Relaxed structures from a DFT study of interstitial O in amorphous In-Zn oxide (In:Zn = 1:3)

They can include metastable forms and reference structures, such as a clean host or a free molecule. Learned potentials proposed many of the starting structures, and made any amorphous part.

A periodic cell (In18O82Zn54), relaxed in r2SCAN:
154
Lattice="12.3602 0 0 0 12.3602 0 0 0 12.3602" pbc="T T T"
O 11.142 9.966 0.079
O 4.98 6.967 0.328
Zn 3.577 1.544 0.5
O 1.078 7.992 0.46
Zn 0.686 9.964 0.502
O 2.855 4.871 0.764
O 11.492 3.254 0.948
In 1.193 3.58 0.907
O 6.835 4.301 0.859
O 6.576 0.859 1.008
O 1.583 1.437 1.006
Zn 8.824 3.972 1.03
Zn 11.556 7.048 1.022
O 3.888 11.911 0.952
Zn 4.045 8.56 1.305
Zn 8.439 0.276 1.448
Zn 2.034 6.513 1.35
O 8.859 8.61 1.429
O 9.73 5.6 1.492
O 10.359 12.205 1.455
Zn 6.005 5.924 1.667
Zn 6.3 2.638 1.784
Zn 10.909 1.651 1.878
O 8.932 2.235 1.924
Zn 10.383 9.936 1.889
Zn 2.184 12.059 1.906
O 4.409 2.318 1.956
O 0.318 5.612 1.967
O 1.139 10.515 2.315
In 5.481 11.927 2.322
Zn 11.064 4.549 2.437
In 7.149 9.18 2.425
Zn 3.658 3.964 2.486
O 5.125 9.718 2.491
Zn 9.019 6.917 2.611
O 11.462 8.252 2.555
O 7.533 11.286 2.587
O 2.868 7.693 2.667
Zn 1.068 8.599 2.848
O 7.053 7.076 2.854
O 1.821 3.624 2.985
O 4.848 5.279 3.166
O 11.859 1.688 3.619
O 2.327 0.254 3.755
Zn 1.459 1.952 3.805
O 6.621 2.393 3.847
Zn 1.197 5.295 3.786
O 10.161 10.516 3.783
In 8.653 2.554 3.978
O 10.108 3.938 4.031
Zn 3.931 6.698 4.138
Zn 11.039 12.29 4.077
Zn 5.867 4.158 4.409
Zn 1.441 10.87 4.395
Zn 8.354 11.138 4.447
O 5.27 11.991 4.449
O 9.477 7.101 4.543
In 10.877 8.69 4.586
O 7.24 9.335 4.572
O 9.286 0.704 4.652
O 0.568 9.007 4.771
In 5.15 9.811 4.891
Zn 3.626 0.552 5.071
Zn 11.724 3.032 5.127
O 12.151 4.948 5.066
O 7.312 5.137 5.131
O 2.268 6.202 5.126
In 7.278 7.261 5.098
O 4.275 3.393 5.231
Zn 10.269 5.474 5.217
O 3.03 9.854 5.169
O 5.14 7.637 5.383
O 0.066 11.889 5.449
Zn 2.068 8.083 5.564
In 6.486 1.029 5.702
O 1.55 2.615 5.792
O 4.574 2.092 5.896
O 7.56 11.617 6.221
O 7.925 2.448 6.519
O 10.173 9.296 6.515
Zn 9.541 1.207 6.559
Zn 0.576 5.697 6.601
Zn 11.579 10.65 6.695
O 2.82 0.054 6.774
In 0.842 0.957 6.801
O 11.289 2.222 6.893
In 2.999 3.771 6.912
In 7.93 4.749 7.03
O 9.966 5.044 7.127
O 11.974 7.25 7.061
O 5.055 9.878 7.101
O 7.948 7.033 7.204
Zn 10.047 7.401 7.344
Zn 4.806 7.822 7.342
In 2.992 10.342 7.287
Zn 8.889 10.545 7.28
O 10.25 11.969 7.437
O 4.184 5.477 7.493
O 2.683 8.106 7.546
O 0.858 10.291 7.657
O 5.884 0.686 7.88
Zn 6.324 11.126 7.865
O 1.49 4.859 8.042
Zn 0.68 8.363 8.093
Zn 10.641 3.563 8.213
Zn 3.962 0.647 8.277
Zn 7.236 2.118 8.479
Zn 2.782 6.367 8.507
O 3.363 2.518 8.623
O 6.98 4.181 8.732
O 7.722 10.033 8.734
O 0.669 0.791 8.935
Zn 5.43 5.399 8.906
O 9.334 2.011 8.974
In 10.873 0.568 9.156
O 5.549 7.406 9.183
In 7.662 7.882 9.177
O 3.096 11.294 9.235
O 9.836 7.811 9.254
In 0.971 11.029 9.631
O 11.264 4.557 9.826
Zn 1.959 2.015 9.937
Zn 0.908 4.843 9.932
O 0.717 8.836 9.987
O 11.183 10.993 9.978
Zn 4.684 2.679 10.136
Zn 10.041 5.982 10.263
O 2.373 6.229 10.412
O 6.638 2.172 10.461
O 5.05 4.524 10.643
In 11.044 8.925 10.593
Zn 7.519 10.615 10.636
O 8.109 6.177 10.718
O 5.719 11.368 10.699
Zn 8.741 1.669 10.868
O 3.562 1.279 10.979
In 7.17 4.31 11.016
O 1.029 3.271 11.095
Zn 2.086 8.038 11.137
Zn 5.386 8.168 11.125
O 11.2 1.202 11.195
O 7.285 8.754 11.191
Zn 11.113 3.25 11.344
In 3.726 11.236 11.268
O 8.523 12.165 11.378
Zn 6.338 0.572 11.512
O 9.076 3.435 11.513
Zn 3.863 5.616 11.669
O 10.6 7.203 11.729
O 3.697 9.114 11.699
O 1.463 11.388 11.665
Zn 10.414 11.711 11.883
Zn 0.515 0.747 11.982
Zn 8.626 7.581 12.13

A periodic cell (In18O82Zn54), relaxed in HSE06:
154
Lattice="12.3602 0 0 0 12.3602 0 0 0 12.3602" pbc="T T T"
O 11.122 9.982 0.066
O 4.978 6.96 0.326
Zn 3.573 1.524 0.505
O 1.067 8.004 0.457
Zn 0.665 9.976 0.499
O 2.824 4.876 0.745
O 6.84 4.301 0.848
O 11.501 3.257 0.946
In 1.191 3.568 0.906
O 6.575 0.839 1.029
O 1.582 1.439 1.003
Zn 8.821 3.982 1.018
Zn 11.546 7.054 1.024
O 3.89 11.901 0.96
Zn 2.006 6.514 1.346
Zn 4.04 8.549 1.301
O 8.838 8.604 1.435
O 10.349 12.219 1.447
Zn 8.437 0.281 1.481
O 9.731 5.603 1.5
Zn 6.004 5.916 1.675
Zn 6.311 2.628 1.785
Zn 10.901 1.661 1.885
O 8.927 2.249 1.934
O 4.419 2.357 1.917
Zn 10.364 9.934 1.882
Zn 2.187 12.061 1.912
O 0.31 5.622 1.981
O 1.135 10.52 2.309
In 5.492 11.884 2.311
Zn 3.651 3.986 2.441
Zn 11.063 4.551 2.436
In 7.145 9.158 2.445
O 5.135 9.699 2.484
Zn 9.022 6.918 2.624
O 11.445 8.265 2.552
O 7.533 11.258 2.584
O 2.856 7.686 2.658
Zn 1.058 8.609 2.84
O 7.056 7.065 2.867
O 1.823 3.628 2.974
O 4.845 5.266 3.179
O 11.855 1.699 3.623
O 2.318 0.264 3.755
Zn 1.456 1.965 3.816
Zn 1.19 5.284 3.796
O 10.161 10.524 3.783
O 6.638 2.399 3.855
In 8.659 2.555 3.979
O 10.096 3.942 4.034
Zn 3.924 6.691 4.134
Zn 11.035 12.302 4.097
Zn 5.86 4.144 4.422
Zn 1.436 10.874 4.393
Zn 8.353 11.127 4.438
O 5.282 11.969 4.431
O 9.485 7.111 4.557
In 10.871 8.704 4.575
O 7.223 9.318 4.577
O 9.284 0.72 4.66
O 0.555 9.01 4.764
In 5.142 9.8 4.891
Zn 3.635 0.52 5.056
Zn 11.708 3.031 5.135
O 12.145 4.939 5.072
O 2.256 6.219 5.123
In 7.273 7.257 5.105
O 7.287 5.149 5.163
Zn 10.264 5.472 5.227
O 3.028 9.86 5.172
O 4.329 3.357 5.349
O 5.136 7.639 5.376
O 0.071 11.902 5.457
Zn 2.059 8.097 5.563
In 6.505 1.018 5.698
O 1.571 2.616 5.808
O 4.605 2.04 5.879
O 7.567 11.612 6.205
O 7.92 2.438 6.525
O 10.183 9.311 6.499
Zn 9.547 1.216 6.572
Zn 0.575 5.71 6.595
Zn 11.587 10.662 6.7
O 2.821 0.045 6.769
In 0.856 0.962 6.798
O 11.305 2.217 6.896
In 2.993 3.78 6.943
In 7.928 4.759 7.038
O 9.951 5.025 7.126
O 11.97 7.248 7.084
O 5.038 9.877 7.086
O 7.953 7.039 7.208
Zn 10.046 7.439 7.349
Zn 4.793 7.821 7.337
In 2.989 10.345 7.288
Zn 8.9 10.552 7.288
O 10.254 11.973 7.446
O 4.173 5.484 7.511
O 2.676 8.114 7.548
O 0.864 10.296 7.66
Zn 6.33 11.106 7.827
O 5.901 0.664 7.88
O 1.486 4.863 8.041
Zn 0.682 8.375 8.095
Zn 3.979 0.653 8.244
Zn 10.637 3.561 8.217
Zn 7.229 2.119 8.468
Zn 2.772 6.373 8.514
O 3.382 2.516 8.619
O 6.98 4.181 8.724
O 7.716 10.023 8.719
O 0.677 0.786 8.922
Zn 5.436 5.403 8.908
O 9.365 2.002 8.963
In 10.894 0.562 9.155
O 5.559 7.408 9.176
In 7.663 7.879 9.175
O 3.095 11.283 9.237
O 9.832 7.836 9.263
In 0.979 11.028 9.628
O 11.266 4.561 9.835
Zn 1.977 2.011 9.928
Zn 0.908 4.839 9.937
O 0.709 8.846 9.99
O 11.201 10.995 9.968
Zn 4.695 2.674 10.149
Zn 10.046 5.997 10.264
O 2.37 6.236 10.417
O 6.651 2.17 10.46
O 5.063 4.52 10.644
In 11.048 8.937 10.594
Zn 7.501 10.61 10.613
O 8.109 6.168 10.702
O 5.712 11.358 10.75
Zn 8.746 1.677 10.839
O 3.57 1.277 10.978
In 7.175 4.309 11.011
O 1.039 3.26 11.094
Zn 2.079 8.045 11.138
Zn 5.388 8.166 11.123
O 11.207 1.196 11.185
O 7.29 8.746 11.173
Zn 11.113 3.244 11.342
In 3.724 11.233 11.268
O 8.513 12.17 11.344
Zn 6.369 0.566 11.523
O 9.074 3.437 11.507
Zn 3.864 5.607 11.665
O 10.595 7.224 11.726
O 3.697 9.116 11.696
O 1.465 11.389 11.655
Zn 10.391 11.725 11.877
Zn 0.524 0.745 11.974
Zn 8.628 7.59 12.119

A periodic cell (In18O82Zn54, charge -1, net moment 1 μB), relaxed in r2SCAN:
154
Lattice="12.3602 0 0 0 12.3602 0 0 0 12.3602" pbc="T T T"
O 11.133 9.975 0.055
O 4.919 6.939 0.379
O 1.069 7.992 0.384
Zn 3.549 1.548 0.484
Zn 0.691 9.955 0.478
O 5.975 9.748 0.635
O 2.828 4.906 0.671
O 6.786 4.315 0.844
O 11.458 3.279 0.905
In 1.159 3.618 0.852
O 3.869 11.929 0.923
O 6.551 0.85 0.972
O 1.547 1.463 0.993
Zn 8.774 3.977 1.007
Zn 11.583 7.091 0.982
Zn 2.051 6.56 1.297
O 8.865 8.594 1.444
Zn 4.059 8.691 1.355
O 10.311 12.229 1.415
Zn 8.398 0.297 1.507
O 9.66 5.616 1.454
Zn 5.943 5.898 1.732
Zn 10.858 1.681 1.835
Zn 6.288 2.632 1.768
O 8.895 2.257 1.926
O 4.383 2.357 1.916
O 0.303 5.624 1.91
Zn 10.361 9.924 1.859
Zn 2.184 12.074 1.891
Zn 3.642 4.035 2.337
O 1.139 10.532 2.295
In 5.45 11.927 2.321
Zn 11.022 4.591 2.379
In 7.09 9.235 2.377
O 11.496 8.267 2.531
Zn 8.944 6.918 2.592
O 2.858 7.715 2.643
O 7.496 11.35 2.662
O 6.978 7.116 2.849
O 4.949 9.819 2.756
O 1.824 3.659 2.923
Zn 1.08 8.63 2.876
O 4.786 5.214 3.282
O 11.845 1.703 3.553
O 2.366 0.303 3.731
Zn 1.426 1.966 3.682
Zn 1.184 5.321 3.726
O 10.146 10.533 3.748
O 6.594 2.387 3.79
In 8.606 2.585 3.996
O 10.071 3.974 3.988
Zn 11.041 12.295 4.035
Zn 3.921 6.734 4.158
Zn 1.483 10.93 4.377
O 9.449 7.091 4.504
In 10.843 8.698 4.537
Zn 8.332 11.182 4.457
O 5.203 12.135 4.48
O 9.323 0.736 4.607
Zn 5.618 3.963 4.578
O 7.232 9.359 4.567
O 0.532 9.052 4.777
In 5.148 9.923 4.925
Zn 3.615 0.915 5.045
Zn 11.665 3.029 5.049
O 12.162 4.923 5.022
O 7.068 5.125 5.146
O 2.216 6.259 5.078
In 7.206 7.263 5.064
Zn 10.308 5.504 5.186
O 2.998 9.888 5.18
O 5.094 7.72 5.393
O 0.079 11.921 5.411
O 4.598 2.592 5.64
Zn 2.047 8.132 5.561
In 6.371 1.125 5.714
O 1.636 2.595 5.695
O 7.561 11.715 6.226
O 7.932 2.478 6.437
Zn 9.507 1.181 6.523
Zn 0.658 5.668 6.539
O 10.195 9.294 6.484
Zn 11.6 10.653 6.637
O 2.866 0.169 6.734
In 0.843 0.997 6.761
O 11.301 2.228 6.826
In 3.119 3.596 6.871
In 7.917 4.772 6.955
O 9.958 5.027 7.066
O 7.998 7.041 7.132
O 12.01 7.191 7.071
O 5.038 10.001 7.106
In 2.966 10.429 7.243
Zn 8.88 10.542 7.213
Zn 10.077 7.397 7.31
Zn 4.827 7.963 7.341
O 4.214 5.319 7.356
O 10.26 11.962 7.397
O 2.702 8.103 7.524
O 0.859 10.302 7.635
O 5.867 0.793 7.847
Zn 6.336 11.219 7.896
O 1.543 4.766 7.963
Zn 0.71 8.351 8.066
Zn 10.642 3.563 8.152
Zn 3.967 0.608 8.338
Zn 2.84 6.29 8.358
Zn 7.244 2.171 8.459
O 3.37 2.47 8.651
O 7.027 4.195 8.699
O 7.717 10.029 8.66
Zn 5.443 5.389 8.804
O 0.649 0.795 8.897
O 9.33 2.018 8.92
O 5.578 7.353 9.024
In 10.855 0.56 9.127
In 7.643 7.862 9.113
O 9.832 7.803 9.218
O 3.07 11.313 9.219
In 0.952 11.031 9.62
O 11.261 4.558 9.769
Zn 0.926 4.834 9.836
Zn 1.938 1.998 9.931
O 0.699 8.848 9.951
O 11.164 10.994 9.956
Zn 4.681 2.678 10.153
Zn 10.038 5.982 10.223
O 2.388 6.232 10.288
O 6.634 2.187 10.458
O 5.706 11.448 10.462
O 5.041 4.544 10.573
In 11.03 8.927 10.561
Zn 7.507 10.627 10.559
O 8.116 6.181 10.712
Zn 8.721 1.69 10.828
O 3.545 1.27 10.974
In 7.147 4.336 10.993
O 1.007 3.287 11.051
Zn 2.097 8.023 11.056
O 7.392 8.752 11.087
O 11.184 1.208 11.163
In 3.762 11.22 11.25
Zn 11.098 3.261 11.294
O 8.509 12.174 11.275
Zn 6.355 0.534 11.484
O 9.06 3.445 11.489
Zn 5.523 8.371 11.494
Zn 3.871 5.684 11.582
O 1.445 11.399 11.648
O 10.617 7.197 11.696
O 3.632 9.12 11.673
Zn 10.371 11.713 11.859
Zn 0.486 0.737 11.977
Zn 8.663 7.571 12.134

A periodic cell (In18O82Zn54, charge -1, net moment 1 μB), relaxed in HSE06:
154
Lattice="12.3602 0 0 0 12.3602 0 0 0 12.3602" pbc="T T T"
O 11.118 9.993 0.041
O 4.912 6.957 0.411
O 1.063 8 0.389
Zn 3.543 1.535 0.49
Zn 0.674 9.964 0.475
O 6.076 9.842 0.622
O 2.803 4.91 0.66
O 6.793 4.322 0.834
O 11.469 3.276 0.903
In 1.16 3.603 0.851
O 3.874 11.926 0.935
O 6.556 0.841 0.99
O 1.544 1.461 0.99
Zn 8.772 3.985 0.993
Zn 11.565 7.089 0.988
Zn 2.008 6.546 1.303
O 8.844 8.593 1.442
Zn 3.98 8.662 1.393
O 10.296 12.24 1.401
Zn 8.396 0.307 1.545
O 9.669 5.616 1.463
Zn 10.848 1.686 1.844
Zn 6.295 2.632 1.768
Zn 5.948 5.894 1.75
Zn 10.34 9.93 1.848
O 8.893 2.274 1.939
O 4.393 2.397 1.875
O 0.289 5.631 1.93
Zn 2.187 12.079 1.902
Zn 3.631 4.047 2.322
O 1.149 10.53 2.29
In 5.466 11.895 2.307
Zn 11.019 4.581 2.381
In 7.094 9.223 2.402
O 11.468 8.283 2.524
Zn 8.953 6.923 2.595
O 2.808 7.685 2.668
O 4.965 9.783 2.719
O 7.495 11.338 2.676
O 1.817 3.66 2.913
O 6.99 7.113 2.862
Zn 1.047 8.636 2.877
O 4.782 5.202 3.288
O 11.843 1.709 3.558
O 2.361 0.313 3.736
Zn 1.42 1.976 3.7
Zn 1.171 5.303 3.747
O 10.142 10.542 3.747
O 6.607 2.394 3.799
In 8.608 2.584 4.001
O 10.057 3.974 3.995
Zn 11.041 12.304 4.061
Zn 3.905 6.704 4.176
Zn 1.48 10.932 4.375
O 9.462 7.097 4.51
In 10.825 8.714 4.523
Zn 8.33 11.18 4.459
O 5.211 12.119 4.462
O 9.33 0.755 4.614
Zn 5.625 3.961 4.59
O 7.211 9.351 4.574
O 0.504 9.049 4.778
In 5.118 9.9 4.889
O 12.154 4.904 5.038
Zn 3.621 0.89 5.053
Zn 11.63 3.021 5.058
O 2.198 6.259 5.091
In 7.206 7.263 5.071
O 7.056 5.141 5.177
Zn 10.304 5.502 5.195
O 2.983 9.881 5.178
O 5.093 7.715 5.373
O 0.088 11.925 5.42
O 4.606 2.573 5.643
Zn 2.019 8.131 5.566
In 6.369 1.126 5.7
O 1.662 2.58 5.712
O 7.589 11.735 6.218
O 7.917 2.471 6.438
Zn 9.497 1.174 6.539
O 10.207 9.301 6.47
Zn 0.654 5.655 6.551
Zn 11.619 10.648 6.641
O 2.861 0.153 6.74
In 0.849 0.997 6.761
O 11.314 2.214 6.832
In 3.131 3.569 6.884
In 7.921 4.784 6.962
O 9.948 5 7.063
O 8.02 7.044 7.128
O 12.017 7.177 7.114
O 5.02 10.003 7.065
In 2.963 10.425 7.236
Zn 8.905 10.544 7.231
Zn 10.087 7.431 7.322
Zn 4.821 7.972 7.316
O 4.208 5.281 7.358
O 10.277 11.958 7.403
O 2.704 8.093 7.522
O 0.873 10.29 7.643
O 5.867 0.773 7.824
Zn 6.349 11.201 7.809
O 1.55 4.751 7.972
Zn 0.73 8.344 8.088
Zn 10.639 3.554 8.158
Zn 3.975 0.587 8.34
Zn 7.228 2.17 8.438
Zn 2.848 6.271 8.354
O 7.699 10.019 8.632
O 3.392 2.453 8.653
O 7.034 4.189 8.69
Zn 5.452 5.379 8.793
O 0.659 0.787 8.887
O 9.354 1.999 8.901
O 5.6 7.332 8.96
In 10.876 0.551 9.123
In 7.638 7.856 9.106
O 9.828 7.83 9.23
O 3.072 11.289 9.222
In 0.962 11.028 9.616
O 11.262 4.56 9.778
Zn 0.931 4.832 9.842
Zn 1.952 2.001 9.922
O 11.184 10.992 9.942
O 0.703 8.857 9.968
Zn 4.689 2.676 10.166
Zn 10.042 5.997 10.223
O 2.404 6.246 10.291
O 6.642 2.186 10.449
Zn 7.475 10.627 10.515
O 5.685 11.455 10.497
O 5.057 4.547 10.577
In 11.041 8.937 10.562
O 8.116 6.173 10.695
Zn 8.722 1.695 10.789
O 3.548 1.269 10.975
In 7.155 4.336 10.984
O 1.018 3.279 11.053
Zn 2.104 8.03 11.07
O 7.383 8.748 11.061
O 11.189 1.201 11.15
O 8.498 12.174 11.228
Zn 11.097 3.255 11.293
In 3.753 11.231 11.257
Zn 6.385 0.532 11.494
O 9.055 3.441 11.482
Zn 3.882 5.681 11.591
Zn 5.534 8.411 11.576
O 1.447 11.4 11.638
O 10.611 7.22 11.692
O 3.635 9.143 11.729
Zn 10.341 11.725 11.847
Zn 0.49 0.733 11.971
Zn 8.66 7.594 12.11

A periodic cell (In18O82Zn54, charge -2), relaxed in r2SCAN:
154
Lattice="12.3602 0 0 0 12.3602 0 0 0 12.3602" pbc="T T T"
O 11.146 9.941 0.056
O 1.1 8.016 0.39
Zn 3.544 1.559 0.485
O 4.915 6.985 0.476
Zn 0.703 9.976 0.482
O 6.223 10.118 0.532
O 2.821 4.944 0.645
In 1.163 3.627 0.844
O 6.741 4.301 0.832
O 6.49 0.866 0.921
O 11.459 3.304 0.873
O 3.821 11.938 0.911
O 1.537 1.476 0.981
Zn 8.713 3.946 0.997
Zn 11.621 7.135 0.951
Zn 2.03 6.56 1.308
Zn 8.417 0.29 1.384
O 9.568 5.622 1.384
O 8.881 8.56 1.422
O 10.412 12.249 1.406
Zn 3.944 8.693 1.462
Zn 10.863 1.716 1.839
Zn 6.236 2.603 1.782
Zn 5.958 5.878 1.772
Zn 10.349 9.906 1.844
O 8.891 2.232 1.893
O 4.327 2.435 1.892
O 0.274 5.641 1.909
Zn 2.163 12.11 1.911
In 5.518 11.733 2.14
Zn 3.633 4.115 2.324
Zn 10.973 4.632 2.307
In 7.08 9.235 2.304
O 1.169 10.524 2.302
O 11.491 8.252 2.532
Zn 8.951 6.919 2.596
O 7.583 11.361 2.615
O 2.788 7.674 2.711
O 6.987 7.123 2.845
O 4.955 9.712 2.795
O 1.822 3.707 2.913
Zn 1.048 8.632 2.904
O 4.783 5.23 3.326
O 11.896 1.74 3.527
O 2.336 0.323 3.743
Zn 1.463 2.024 3.71
Zn 1.143 5.336 3.742
O 10.192 10.535 3.713
O 6.582 2.404 3.772
O 10.049 3.999 3.925
In 8.591 2.587 3.966
Zn 11.102 12.301 3.951
Zn 3.911 6.73 4.22
Zn 1.49 10.928 4.391
Zn 8.386 11.2 4.39
O 5.231 12.102 4.413
O 9.431 0.794 4.514
O 9.459 7.079 4.495
In 10.826 8.704 4.536
O 7.259 9.373 4.533
Zn 5.617 3.946 4.599
O 0.514 9.05 4.798
In 5.173 9.947 4.928
Zn 3.662 0.865 4.997
Zn 11.601 3.003 5.036
O 12.144 4.893 5.046
O 7.055 5.143 5.143
O 2.189 6.252 5.111
In 7.215 7.288 5.059
Zn 10.296 5.487 5.184
O 2.997 9.885 5.191
O 5.103 7.745 5.404
O 0.07 11.909 5.398
O 4.602 2.55 5.645
Zn 2.035 8.133 5.573
In 6.369 1.054 5.713
O 1.625 2.616 5.703
O 7.735 11.826 6.127
O 7.92 2.458 6.405
Zn 9.412 1.034 6.456
O 10.153 9.311 6.462
Zn 0.632 5.655 6.56
Zn 11.573 10.648 6.63
O 2.858 0.168 6.705
In 0.831 0.995 6.732
O 11.28 2.177 6.819
In 3.114 3.588 6.853
In 7.914 4.773 6.943
O 9.954 4.972 7.05
O 8.033 7.039 7.118
O 11.997 7.192 7.089
O 5.048 10.059 7.146
In 2.961 10.432 7.241
Zn 8.778 10.539 7.226
O 4.211 5.29 7.327
Zn 10.062 7.439 7.288
Zn 4.851 8.022 7.334
O 10.254 11.918 7.414
O 2.699 8.111 7.531
O 0.845 10.303 7.632
O 5.882 0.726 7.855
O 1.554 4.78 7.975
Zn 10.624 3.508 8.131
Zn 0.712 8.349 8.077
Zn 3.967 0.631 8.276
Zn 2.871 6.295 8.346
Zn 7.249 2.139 8.419
Zn 6.185 11.15 8.38
O 3.365 2.47 8.643
O 7.007 4.159 8.664
O 7.706 10.01 8.694
Zn 5.461 5.39 8.762
O 0.662 0.795 8.88
O 9.289 1.975 8.948
O 5.608 7.322 8.935
In 10.862 0.569 9.09
In 7.643 7.908 9.113
O 9.856 7.8 9.205
O 3.069 11.319 9.219
In 0.944 11.039 9.613
O 11.275 4.513 9.739
Zn 0.954 4.822 9.837
Zn 1.946 1.977 9.93
O 0.715 8.861 9.963
O 11.164 11.014 9.984
Zn 4.663 2.724 10.133
Zn 10.077 5.975 10.143
O 2.422 6.263 10.285
O 6.613 2.189 10.417
O 5.711 11.43 10.401
In 11.023 8.927 10.549
O 5.047 4.58 10.563
O 8.179 6.099 10.661
Zn 8.703 1.625 10.848
O 3.585 1.27 10.97
O 1.053 3.287 11.048
In 7.155 4.312 10.959
O 11.178 1.226 11.126
Zn 2.133 8.046 11.066
O 7.452 8.604 11.108
Zn 11.056 3.265 11.28
Zn 7.36 10.537 11.251
In 3.741 11.228 11.253
Zn 6.252 0.588 11.431
O 9.033 3.388 11.495
O 8.493 12.163 11.504
Zn 3.915 5.745 11.592
O 1.429 11.419 11.639
O 10.684 7.155 11.657
Zn 5.62 8.506 11.798
O 3.648 9.156 11.784
Zn 10.425 11.706 11.857
Zn 0.457 0.755 11.983
Zn 8.722 7.423 12.142

A periodic cell (In18O82Zn54, charge -2), relaxed in HSE06:
154
Lattice="12.3602 0 0 0 12.3602 0 0 0 12.3602" pbc="T T T"
O 11.133 9.952 0.043
O 1.091 8.02 0.388
Zn 3.542 1.541 0.485
O 4.911 6.983 0.477
Zn 0.689 9.98 0.479
O 2.798 4.945 0.641
O 6.216 10.086 0.552
In 1.166 3.614 0.842
O 6.753 4.307 0.824
O 6.477 0.851 0.922
O 11.473 3.3 0.873
O 3.826 11.924 0.907
O 1.542 1.474 0.973
Zn 8.718 3.96 0.987
Zn 11.613 7.133 0.957
Zn 2.007 6.559 1.312
Zn 8.411 0.29 1.375
O 9.588 5.619 1.409
O 8.863 8.564 1.425
O 10.405 12.254 1.393
Zn 3.948 8.687 1.467
Zn 10.853 1.716 1.843
Zn 6.243 2.599 1.777
Zn 5.959 5.878 1.777
Zn 10.337 9.91 1.837
O 8.884 2.238 1.888
O 4.339 2.461 1.853
O 0.271 5.649 1.924
Zn 2.172 12.112 1.916
In 5.525 11.709 2.125
Zn 3.625 4.117 2.314
Zn 10.983 4.619 2.318
In 7.074 9.224 2.32
O 1.169 10.531 2.296
O 11.479 8.27 2.526
Zn 8.955 6.927 2.601
O 7.576 11.35 2.604
O 2.779 7.674 2.705
O 4.955 9.716 2.804
O 1.817 3.702 2.902
O 6.992 7.122 2.856
Zn 1.041 8.644 2.896
O 4.78 5.221 3.326
O 11.892 1.744 3.53
O 2.343 0.333 3.742
Zn 1.455 2.029 3.724
O 10.191 10.543 3.713
O 6.595 2.415 3.775
Zn 1.14 5.319 3.754
O 10.036 3.987 3.935
In 8.592 2.575 3.951
Zn 11.106 12.305 3.972
Zn 3.911 6.723 4.219
Zn 1.497 10.935 4.391
Zn 8.382 11.202 4.377
O 5.242 12.099 4.422
O 9.44 0.81 4.518
O 9.475 7.09 4.502
In 10.825 8.718 4.522
O 7.246 9.368 4.536
Zn 5.631 3.946 4.605
O 0.505 9.051 4.79
In 5.167 9.948 4.928
Zn 3.667 0.853 5.008
Zn 11.567 2.994 5.044
O 12.138 4.878 5.048
O 2.184 6.262 5.106
In 7.215 7.294 5.065
O 7.044 5.164 5.174
Zn 10.291 5.482 5.186
O 2.996 9.887 5.199
O 5.106 7.751 5.399
O 0.085 11.919 5.407
Zn 2.025 8.139 5.575
In 6.369 1.05 5.721
O 4.614 2.542 5.654
O 1.655 2.605 5.716
O 7.752 11.841 6.112
O 7.901 2.447 6.418
O 10.167 9.323 6.444
Zn 9.395 1.025 6.462
Zn 0.626 5.65 6.558
Zn 11.585 10.656 6.634
O 2.851 0.16 6.712
In 0.838 1.003 6.735
O 11.3 2.17 6.83
In 3.128 3.575 6.863
In 7.915 4.791 6.951
O 9.943 4.946 7.042
O 8.046 7.047 7.115
O 12.001 7.186 7.107
O 5.03 10.065 7.14
In 2.955 10.435 7.24
Zn 8.786 10.548 7.217
O 4.208 5.269 7.342
Zn 10.07 7.48 7.295
Zn 4.84 8.036 7.329
O 10.263 11.921 7.42
O 2.698 8.104 7.532
O 0.854 10.299 7.638
O 5.883 0.711 7.855
O 1.555 4.77 7.97
Zn 10.615 3.502 8.136
Zn 0.722 8.349 8.084
Zn 3.968 0.624 8.274
Zn 2.864 6.28 8.343
Zn 7.249 2.148 8.407
Zn 6.176 11.136 8.391
O 3.38 2.465 8.641
O 7.018 4.17 8.661
O 7.699 9.999 8.661
Zn 5.471 5.398 8.764
O 0.67 0.787 8.874
O 9.309 1.958 8.945
O 5.627 7.327 8.913
In 10.88 0.564 9.084
In 7.647 7.92 9.102
O 9.855 7.819 9.216
O 3.066 11.307 9.223
In 0.946 11.036 9.609
O 11.273 4.516 9.75
Zn 0.95 4.812 9.834
Zn 1.966 1.975 9.924
O 0.708 8.868 9.967
O 11.175 11.013 9.973
Zn 4.675 2.734 10.128
Zn 10.078 5.986 10.155
O 2.425 6.263 10.285
O 6.626 2.193 10.408
O 5.7 11.419 10.42
O 5.065 4.583 10.566
In 11.03 8.934 10.55
O 8.176 6.1 10.662
Zn 8.698 1.628 10.829
O 3.615 1.269 10.965
O 1.067 3.275 11.048
In 7.163 4.318 10.958
O 11.184 1.218 11.115
Zn 2.125 8.044 11.066
O 7.44 8.612 11.09
Zn 11.053 3.256 11.282
Zn 7.34 10.539 11.283
In 3.733 11.218 11.252
Zn 6.235 0.601 11.424
O 9.03 3.39 11.489
O 8.479 12.166 11.506
Zn 3.91 5.728 11.596
O 1.429 11.419 11.627
O 10.673 7.178 11.66
Zn 5.609 8.495 11.787
O 3.645 9.157 11.779
Zn 10.41 11.714 11.845
Zn 0.461 0.751 11.979
Zn 8.715 7.451 12.126
